Relaxed structures from a DFT study of the aqueous cleavage of the Si-O bond of Si(CH=CH2)(OH)2-OSiH3 (a cluster model of a low-k film or a silane's monolayer) by HF with H3O⁺; 3 further explicit waters, its parts already together

They can include metastable forms and fragments. Learned potentials proposed many of the starting structures.

The reactants' complex (2 C, 1 F, 18 H, 7 O and 2 Si atoms, charge +1, singlet), relaxed in B3LYP-D4 in a continuum of water:
30
pbc="F F F"
C -0.754 2.676 3.016
C -1.133 1.63 2.263
Si -0.031 0.785 1.06
O -0.591 0.793 -0.482
O 0.113 -0.832 1.433
O 1.423 1.496 1.031
Si 3.028 1.56 0.664
F 2.128 -1.604 -2.072
O -2.895 -0.447 -1.092
O -1.687 -2.863 -1.567
O 0.516 -2.667 -0.371
O 1.169 0.528 -2.478
H -1.437 3.157 3.725
H 0.257 3.094 2.954
H -2.159 1.252 2.367
H -1.463 0.368 -0.699
H 0.313 -1.098 2.344
H 3.755 2.075 1.847
H 3.226 2.474 -0.484
H 3.522 0.206 0.319
H 1.174 -2.288 -1.029
H -3.37 -0.063 -1.848
H -3.536 -0.447 -0.362
H 0.72 0.559 -3.339
H -2.237 -3.586 -1.224
H -2.199 -2.032 -1.403
H 0.388 -1.975 0.357
H -0.406 -2.77 -0.863
H 0.463 0.664 -1.786
H 1.703 -0.648 -2.28

The products' complex (2 C, 1 F, 18 H, 7 O and 2 Si atoms, charge +1, singlet), relaxed in B3LYP-D4 in a continuum of water:
30
pbc="F F F"
C -2.448 -0.003 2.013
C -1.304 -0.691 2.156
Si 0.35 0.101 2.118
O 1.381 -0.882 1.306
O 0.37 1.636 1.585
O -1.502 -0.174 -1.617
Si -3.084 -0.651 -1.479
F 0.91 0.237 3.635
O 2.079 0.507 -1.767
O 3.631 0.372 0.335
O 0.732 -1.643 -1.254
O 0.051 1.93 -1.093
H -3.427 -0.493 2.051
H -2.455 1.08 1.849
H -1.36 -1.777 2.313
H 2.259 -0.51 1.048
H 0.223 1.818 0.623
H -3.187 -1.885 -0.666
H -3.659 -0.908 -2.824
H -3.826 0.459 -0.84
H -0.769 -0.833 -1.53
H 2.742 0.528 -1.003
H -0.663 1.278 -1.33
H 1.621 -0.4 -1.698
H 3.852 1.21 0.776
H 4.474 -0.095 0.218
H 0.913 -1.623 -0.285
H 0.929 -2.539 -1.569
H -0.169 2.771 -1.524
H 1.336 1.18 -1.546

An intermediate (2 C, 1 F, 18 H, 7 O and 2 Si atoms, charge +1, singlet), relaxed in B3LYP-D4 in a continuum of water:
30
pbc="F F F"
C 1.777 -2.439 -2.337
C 0.836 -1.901 -1.544
Si 1.172 -0.679 -0.183
O 0.99 0.979 -0.473
O -0.758 -0.676 0.167
O 1.295 -1.15 1.399
Si 2.519 -1.44 2.462
F 2.855 -0.591 -0.415
O -0.674 2.57 0.651
O -2.625 2.72 -0.955
O -2.299 0.16 -1.88
O -1.474 0.766 2.392
H 2.836 -2.183 -2.235
H 1.524 -3.16 -3.123
H -0.201 -2.214 -1.712
H 1.819 1.427 -0.707
H -1.353 -0.37 -0.57
H 1.895 -1.843 3.745
H 3.396 -2.536 1.981
H 3.334 -0.22 2.68
H -2.401 0.766 2.682
H -1.47 2.689 -0.01
H 0.01 1.97 0.177
H -1.015 2.007 1.411
H -2.512 3.377 -1.66
H -2.586 1.837 -1.397
H -3.098 -0.372 -2.027
H -1.797 0.096 -2.71
H -0.945 0.631 3.196
H -1.048 -0.222 0.997

An intermediate (2 C, 1 F, 18 H, 7 O and 2 Si atoms, charge +1, singlet), relaxed in B3LYP-D4 in a continuum of water:
30
pbc="F F F"
C 2.956 -1.006 -0.897
C 2.426 0.226 -0.838
Si 1.323 0.891 0.498
O 1.69 0.831 2.116
O -0.274 1.374 0.047
O 0.535 -0.808 0.819
Si 0.246 -1.547 2.317
F 1.834 2.489 0.3
O -0.205 -2.122 -1.186
O -2.404 0.164 0.507
O -2.862 -1.583 -1.537
O -0.963 3.7 -0.752
H 3.662 -1.292 -1.685
H 2.716 -1.779 -0.161
H 2.733 0.948 -1.606
H 2.091 1.627 2.493
H -0.485 2.329 -0.265
H 1.522 -1.942 2.944
H -0.539 -0.651 3.186
H -0.544 -2.75 1.973
H -3.469 -2.323 -1.368
H 0.299 -1.833 -1.963
H -1.156 -1.951 -1.396
H -0.736 4.406 -0.124
H -1.164 0.836 0.23
H -3.134 0.8 0.569
H 0.22 -1.34 -0.029
H -2.643 -0.45 -0.232
H -0.525 3.955 -1.581
H -3.153 -1.2 -2.38

An intermediate (2 C, 1 F, 18 H, 7 O and 2 Si atoms, charge +1, singlet), relaxed in B3LYP-D4 in a continuum of water:
30
pbc="F F F"
C 3.408 0.556 0.023
C 2.706 1.013 -1.026
Si 0.863 0.97 -1.281
O 0.159 -0.141 -2.326
O -0.165 1.832 -0.253
O 0.631 -0.45 0.015
Si 0.808 -2.107 -0.273
F 0.88 2.21 -2.443
O -2.511 -0.716 -1.737
O -2.474 0.801 0.304
O 0.404 0.123 2.468
O -2.308 -0.412 2.614
H 2.938 0.048 0.871
H 4.495 0.681 0.084
H 3.27 1.523 -1.818
H 0.17 0.122 -3.259
H -0.296 2.756 -0.52
H 1.918 -2.314 -1.222
H 1.125 -2.696 1.046
H -0.454 -2.669 -0.793
H 0.552 -0.166 1.011
H -1.574 -0.606 -2.03
H -2.567 0.126 -0.478
H -2.607 -1.662 -1.539
H -2.447 0.298 1.181
H -1.564 1.237 0.164
H 0.564 1.065 2.638
H -0.552 -0.021 2.659
H -2.496 -1.366 2.615
H -2.875 -0.034 3.307

An intermediate (2 C, 1 F, 18 H, 7 O and 2 Si atoms, charge +1, singlet), relaxed in B3LYP-D4 in a continuum of water:
30
pbc="F F F"
C 1.605 1.197 -2.177
C 1.04 2.134 -1.398
Si 0.621 1.97 0.418
O 1.802 2.021 1.609
O -1.043 1.781 0.867
O 0.712 0.189 0.443
Si 1.666 -0.829 1.327
F 0.37 3.687 0.557
O -0.878 -0.919 -1.164
O 0.471 -2.647 -2.511
O -2.653 -1.975 0.481
O -1.952 -0.057 2.158
H 1.838 0.195 -1.803
H 1.863 1.393 -3.224
H 0.851 3.113 -1.857
H 2.02 2.912 1.918
H -1.525 2.61 1.012
H 1.423 -0.708 2.784
H 1.296 -2.204 0.901
H 3.107 -0.622 1.046
H -2.716 0.257 2.673
H 1.243 -2.936 -1.998
H -1.568 -1.392 -0.611
H -1.536 0.801 1.541
H -0.35 -1.609 -1.705
H 0.84 -2.261 -3.322
H -0.217 -0.451 -0.503
H -2.473 -2.877 0.795
H -2.276 -0.796 1.557
H -3.58 -1.978 0.186
